Relaxed crystal structures

Nb3N2 (P63/mmc), relaxed in r2SCAN+rVV10:
{"group": "P6_3/mmc", "cell": {"a": 2.941, "c": 16.543}, "sites": [["Nb", "2c", "1/3", "2/3", 0.25], ["Nb", "4f", "1/3", "2/3", 0.0762], ["N", "4f", "1/3", "2/3", 0.6646]]}

Nb3N2 (P63/mmc), relaxed in r2SCAN+rVV10:
{"group": "P6_3/mmc", "cell": {"a": 3.011, "c": 15.709}, "sites": [["Nb", "2c", "1/3", "2/3", 0.25], ["Nb", "4f", "1/3", "2/3", 0.5778], ["N", "4e", 0, 0, 0.1635]]}

Cr3N2 (R-3c), relaxed in r2SCAN+rVV10:
{"group": "R-3c", "cell": {"a": 4.845, "c": 14.182}, "sites": [["Cr", "18e", 0.3237, 0, 0.25], ["N", "12c", 0, 0, 0.3418]]}

Cr3N2 (I4/mmm), no spin, relaxed in r2SCAN+rVV10:
{"group": "I4/mmm", "cell": {"a": 2.763, "c": 11.453}, "sites": [["Cr", "2a", 0, 0, 0], ["Cr", "4e", 0, 0, 0.3534], ["N", "4e", 0, 0, 0.1702]]}

Ti3N2 (R-3m), relaxed in rev-vdW-DF2:
{"group": "R-3m", "cell": {"a": 2.996, "c": 21.41}, "sites": [["Ti", "3a", 0, 0, 0], ["Ti", "6c", 0, 0, 0.2222], ["N", "6c", 0, 0, 0.3913]]}

Hf3N2 (Immm), relaxed in r2SCAN+rVV10:
{"group": "Immm", "cell": {"a": 3.213, "b": 9.732, "c": 4.422}, "sites": [["Hf", "2c", 0.5, 0.5, 0], ["Hf", "4h", 0, 0.323, 0.5], ["N", "4g", 0, 0.3359, 0]]}

Sc3N2 (R-3m), relaxed in rev-vdW-DF2:
{"group": "R-3m", "cell": {"a": 3.198, "c": 23.871}, "sites": [["Sc", "3a", 0, 0, 0], ["Sc", "6c", 0, 0, 0.229], ["N", "6c", 0, 0, 0.3894]]}

Sc3N2 (P-3m1), relaxed in rev-vdW-DF2:
{"group": "P-3m1", "cell": {"a": 3.202, "c": 7.874}, "sites": [["Sc", "1a", 0, 0, 0], ["Sc", "2d", "1/3", "2/3", 0.6854], ["N", "2d", "1/3", "2/3", 0.1703]]}

Nb3N2 (R-3c), relaxed in r2SCAN+rVV10:
{"group": "R-3c", "cell": {"a": 5.249, "c": 15.54}, "sites": [["Nb", "18e", 0.3265, 0, 0.25], ["N", "12c", 0, 0, 0.3395]]}

Mo3N2 (R-3c), relaxed in rev-vdW-DF2:
{"group": "R-3c", "cell": {"a": 5.017, "c": 15.605}, "sites": [["Mo", "18e", 0.3327, 0, 0.25], ["N", "12c", 0, 0, 0.3375]]}

Hf3N2 (R-3c), relaxed in r2SCAN+rVV10:
{"group": "R-3c", "cell": {"a": 5.557, "c": 15.398}, "sites": [["Hf", "18e", 0.3267, 0, 0.25], ["N", "12c", 0, 0, 0.3379]]}

Nb3N2 (P6322), relaxed in r2SCAN+rVV10:
{"group": "P6_322", "cell": {"a": 5.217, "c": 5.24}, "sites": [["Nb", "6g", 0.329, 0, 0], ["N", "2b", 0, 0, 0.25], ["N", "2c", "1/3", "2/3", 0.25]]}

Nb3N2 (Immm), relaxed in r2SCAN+rVV10:
{"group": "Immm", "cell": {"a": 3.042, "b": 9.202, "c": 4.391}, "sites": [["Nb", "2c", 0.5, 0.5, 0], ["Nb", "4h", 0, 0.339, 0.5], ["N", "4g", 0, 0.3318, 0]]}

Nb3N2 (Pbcn), relaxed in r2SCAN+rVV10:
{"group": "Pbcn", "cell": {"a": 8.148, "b": 5.369, "c": 5.64}, "sites": [["N", "8d", 0.0957, 0.2576, 0.0564], ["Nb", "8d", 0.1716, 0.3925, 0.4136], ["Nb", "4c", 0, 0.9356, 0.25]]}
